Relaxed crystal structures

MnW12Mo11O48 (Cmmm), relaxed in r2SCAN+U:
{"group": "Cmmm", "cell": {"a": 13.137, "b": 13.354, "c": 9.637}, "sites": [["Mn", "2a", 0, 0, 0], ["W", "4h", 0.2501, 0, 0.5], ["W", "4j", 0, 0.2505, 0.5], ["W", "8n", 0, 0.2494, 0.1652], ["W", "8o", 0.2489, 0, 0.1662], ["Mo", "2b", 0.5, 0, 0], ["Mo", "4e", 0.25, 0.25, 0], ["Mo", "4k", 0, 0, 0.3319], ["Mo", "4l", 0, 0.5, 0.3334], ["Mo", "8m", 0.25, 0.25, 0.3336], ["O", "4h", 0.1046, 0, 0.5], ["O", "4h", 0.3972, 0, 0.5], ["O", "4i", 0, 0.1588, 0], ["O", "4i", 0, 0.3432, 0], ["O", "8n", 0, 0.1578, 0.333], ["O", "8n", 0, 0.3433, 0.3339], ["O", "8o", 0.1076, 0, 0.1725], ["O", "8o", 0.3971, 0, 0.1685], ["O", "8p", 0.248, 0.4075, 0], ["O", "8q", 0.1458, 0.2496, 0.5], ["O", "16r", 0.1459, 0.25, 0.1672], ["O", "16r", 0.2476, 0.4071, 0.3344]]}

TiW12Mo11O48 (Cmmm), relaxed in r2SCAN+U:
{"group": "Cmmm", "cell": {"a": 13.119, "b": 13.353, "c": 9.648}, "sites": [["Ti", "2a", 0, 0, 0], ["W", "4h", 0.2494, 0, 0.5], ["W", "4j", 0, 0.2497, 0.5], ["W", "8n", 0, 0.2489, 0.1667], ["W", "8o", 0.2495, 0, 0.1663], ["Mo", "2b", 0.5, 0, 0], ["Mo", "4e", 0.25, 0.25, 0], ["Mo", "4k", 0, 0, 0.3307], ["Mo", "4l", 0, 0.5, 0.3332], ["Mo", "8m", 0.25, 0.25, 0.3332], ["O", "4h", 0.1036, 0, 0.5], ["O", "4h", 0.3953, 0, 0.5], ["O", "4i", 0, 0.1528, 0], ["O", "4i", 0, 0.341, 0], ["O", "8n", 0, 0.1573, 0.3333], ["O", "8n", 0, 0.3417, 0.3326], ["O", "8o", 0.1046, 0, 0.1639], ["O", "8o", 0.3958, 0, 0.167], ["O", "8p", 0.2485, 0.4075, 0], ["O", "8q", 0.1457, 0.2497, 0.5], ["O", "16r", 0.1455, 0.2491, 0.1664], ["O", "16r", 0.2498, 0.0923, 0.3331]]}

WMoO4 (P-1), relaxed in r2SCANh:
{"group": "P-1", "cell": {"a": 4.862, "b": 5.587, "c": 5.648, "alpha": 60.87, "beta": 89.21, "gamma": 89.48}, "sites": [["W", "2i", 0.0099, 0.2647, 0.2189], ["Mo", "2i", 0.4916, 0.27, 0.7158], ["O", "2i", 0.1861, 0.1027, 0.5863], ["O", "2i", 0.2115, 0.6067, 0.1163], ["O", "2i", 0.2786, 0.6152, 0.6246], ["O", "2i", 0.2928, 0.109, 0.0993]]}

VW12Mo11O48 (Cmmm), relaxed in r2SCAN+U:
{"group": "Cmmm", "cell": {"a": 13.093, "b": 13.343, "c": 9.647}, "sites": [["V", "2a", 0, 0, 0], ["W", "4h", 0.249, 0, 0.5], ["W", "4j", 0, 0.25, 0.5], ["W", "8n", 0, 0.2481, 0.1663], ["W", "8o", 0.2484, 0, 0.166], ["Mo", "2b", 0.5, 0, 0], ["Mo", "4e", 0.25, 0.25, 0], ["Mo", "4k", 0, 0, 0.3305], ["Mo", "4l", 0, 0.5, 0.3328], ["Mo", "8m", 0.25, 0.25, 0.3331], ["O", "4h", 0.103, 0, 0.5], ["O", "4h", 0.395, 0, 0.5], ["O", "4i", 0, 0.1526, 0], ["O", "4i", 0, 0.3408, 0], ["O", "8n", 0, 0.1572, 0.3333], ["O", "8n", 0, 0.3418, 0.3326], ["O", "8o", 0.1023, 0, 0.1598], ["O", "8o", 0.3951, 0, 0.1667], ["O", "8p", 0.2489, 0.4075, 0], ["O", "8q", 0.1459, 0.2499, 0.5], ["O", "16r", 0.1457, 0.249, 0.1664], ["O", "16r", 0.2484, 0.0923, 0.3329]]}

ScW12Mo11O48 (Cmmm), relaxed in r2SCAN+U:
{"group": "Cmmm", "cell": {"a": 13.125, "b": 13.379, "c": 9.654}, "sites": [["Sc", "2a", 0, 0, 0], ["W", "4h", 0.2497, 0, 0.5], ["W", "4j", 0, 0.2498, 0.5], ["W", "8n", 0, 0.25, 0.1665], ["W", "8o", 0.2501, 0, 0.1665], ["Mo", "2b", 0.5, 0, 0], ["Mo", "4e", 0.25, 0.25, 0], ["Mo", "4k", 0, 0, 0.3319], ["Mo", "4l", 0, 0.5, 0.3336], ["Mo", "8m", 0.25, 0.25, 0.3333], ["O", "4h", 0.1039, 0, 0.5], ["O", "4h", 0.3954, 0, 0.5], ["O", "4i", 0, 0.1572, 0], ["O", "4i", 0, 0.3424, 0], ["O", "8n", 0, 0.1577, 0.333], ["O", "8n", 0, 0.3422, 0.3335], ["O", "8o", 0.1049, 0, 0.1657], ["O", "8o", 0.3958, 0, 0.1671], ["O", "8p", 0.249, 0.4077, 0], ["O", "8q", 0.1457, 0.2498, 0.5], ["O", "16r", 0.1456, 0.2499, 0.1666], ["O", "16r", 0.2499, 0.4077, 0.3333]]}

RuW12Mo11O48 (Cmmm), relaxed in r2SCAN+U:
{"group": "Cmmm", "cell": {"a": 13.163, "b": 13.362, "c": 9.601}, "sites": [["Ru", "2a", 0, 0, 0], ["W", "4h", 0.2494, 0, 0.5], ["W", "4j", 0, 0.2501, 0.5], ["W", "8n", 0, 0.2482, 0.1666], ["W", "8o", 0.2482, 0, 0.166], ["Mo", "2b", 0.5, 0, 0], ["Mo", "4e", 0.25, 0.25, 0], ["Mo", "4k", 0, 0, 0.3309], ["Mo", "4l", 0, 0.5, 0.3311], ["Mo", "8m", 0.25, 0.25, 0.3336], ["O", "4h", 0.1038, 0, 0.5], ["O", "4h", 0.3948, 0, 0.5], ["O", "4i", 0, 0.1533, 0], ["O", "4i", 0, 0.341, 0], ["O", "8n", 0, 0.1571, 0.3334], ["O", "8n", 0, 0.3419, 0.3324], ["O", "8o", 0.1028, 0, 0.1613], ["O", "8o", 0.3935, 0, 0.1651], ["O", "8p", 0.2497, 0.0928, 0], ["O", "8q", 0.1445, 0.2501, 0.5], ["O", "16r", 0.145, 0.2491, 0.1663], ["O", "16r", 0.2483, 0.0924, 0.3331]]}

CrW12Mo11O48 (Cmmm), relaxed in r2SCAN+U:
{"group": "Cmmm", "cell": {"a": 13.082, "b": 13.342, "c": 9.64}, "sites": [["Cr", "2a", 0, 0, 0], ["W", "4h", 0.2486, 0, 0.5], ["W", "4j", 0, 0.2502, 0.5], ["W", "8n", 0, 0.2476, 0.1659], ["W", "8o", 0.248, 0, 0.1658], ["Mo", "2b", 0.5, 0, 0], ["Mo", "4e", 0.25, 0.25, 0], ["Mo", "4k", 0, 0, 0.3297], ["Mo", "4l", 0, 0.5, 0.3328], ["Mo", "8m", 0.25, 0.25, 0.3331], ["O", "4h", 0.1026, 0, 0.5], ["O", "4h", 0.3947, 0, 0.5], ["O", "4i", 0, 0.1528, 0], ["O", "4i", 0, 0.3408, 0], ["O", "8n", 0, 0.1571, 0.3332], ["O", "8n", 0, 0.3418, 0.3325], ["O", "8o", 0.1014, 0, 0.1569], ["O", "8o", 0.3947, 0, 0.1667], ["O", "8p", 0.2488, 0.4074, 0], ["O", "8q", 0.1459, 0.2502, 0.5], ["O", "16r", 0.1458, 0.2492, 0.1667], ["O", "16r", 0.2475, 0.0922, 0.3326]]}
